Relaxed crystal structures

TiZn2 (P63/mmc), relaxed in PBE:
{"group": "P6_3/mmc", "cell": {"a": 5.074, "c": 8.153}, "sites": [["Ti", "4f", "1/3", "2/3", 0.0676], ["Zn", "2a", 0, 0, 0], ["Zn", "6h", 0.8281, 0.6562, 0.25]]}

YMg2 (P63/mmc), relaxed in PBE:
{"group": "P6_3/mmc", "cell": {"a": 6.057, "c": 9.842}, "sites": [["Y", "4f", "1/3", "2/3", 0.0651], ["Mg", "2a", 0, 0, 0], ["Mg", "6h", 0.8289, 0.6578, 0.25]]}

ScAl2 (P63/mmc), relaxed in PBE:
{"group": "P6_3/mmc", "cell": {"a": 5.347, "c": 8.817}, "sites": [["Sc", "4f", "1/3", "2/3", 0.0675], ["Al", "2a", 0, 0, 0], ["Al", "6h", 0.8292, 0.6584, 0.25]]}

MgZn2 (P63/mmc), relaxed in PBE:
{"group": "P6_3/mmc", "cell": {"a": 5.203, "c": 8.537}, "sites": [["Mg", "4f", "1/3", "2/3", 0.0628], ["Zn", "2a", 0, 0, 0], ["Zn", "6h", 0.8303, 0.6606, 0.25]]}

Li2RhSi3 (P63/mmc), relaxed in PBE:
{"group": "P6_3/mmc", "cell": {"a": 5, "c": 7.923}, "sites": [["Li", "4f", "1/3", "2/3", 0.0586], ["Rh", "2a", 0, 0, 0], ["Si", "6h", 0.8295, 0.659, 0.25]]}

Li2CuAl3 (P63/mmc), relaxed in PBE:
{"group": "P6_3/mmc", "cell": {"a": 5.279, "c": 8.173}, "sites": [["Li", "4f", "1/3", "2/3", 0.0643], ["Cu", "2a", 0, 0, 0], ["Al", "6h", 0.8332, 0.6664, 0.25]]}

Li3Mg2Si (P63/mmc), relaxed in PBE:
{"group": "P6_3/mmc", "cell": {"a": 5.232, "c": 8.744}, "sites": [["Mg", "4f", "1/3", "2/3", 0.0605], ["Si", "2a", 0, 0, 0], ["Li", "6h", 0.8395, 0.679, 0.25]]}

Li3Mg2Ga (P63/mmc), relaxed in PBE:
{"group": "P6_3/mmc", "cell": {"a": 5.342, "c": 8.875}, "sites": [["Mg", "4f", "1/3", "2/3", 0.0604], ["Ga", "2a", 0, 0, 0], ["Li", "6h", 0.8353, 0.6706, 0.25]]}

Li3Mg2Sn (P63/mmc), relaxed in PBE:
{"group": "P6_3/mmc", "cell": {"a": 5.448, "c": 9.246}, "sites": [["Mg", "4f", "1/3", "2/3", 0.0679], ["Sn", "2a", 0, 0, 0], ["Li", "6h", 0.8351, 0.6702, 0.25]]}

Li5Pd (P63/mmc), relaxed in PBE:
{"group": "P6_3/mmc", "cell": {"a": 5.288, "c": 8.496}, "sites": [["Li", "4f", "1/3", "2/3", 0.051], ["Pd", "2a", 0, 0, 0], ["Li", "6h", 0.8375, 0.675, 0.25]]}

LiSc2Al3 (R-3m), relaxed in PBE:
{"group": "R-3m", "cell": {"a": 5.431, "c": 12.796}, "sites": [["Li", "3a", 0, 0, 0], ["Sc", "6c", 0, 0, 0.3775], ["Al", "9d", 0.5, 0, 0.5]]}
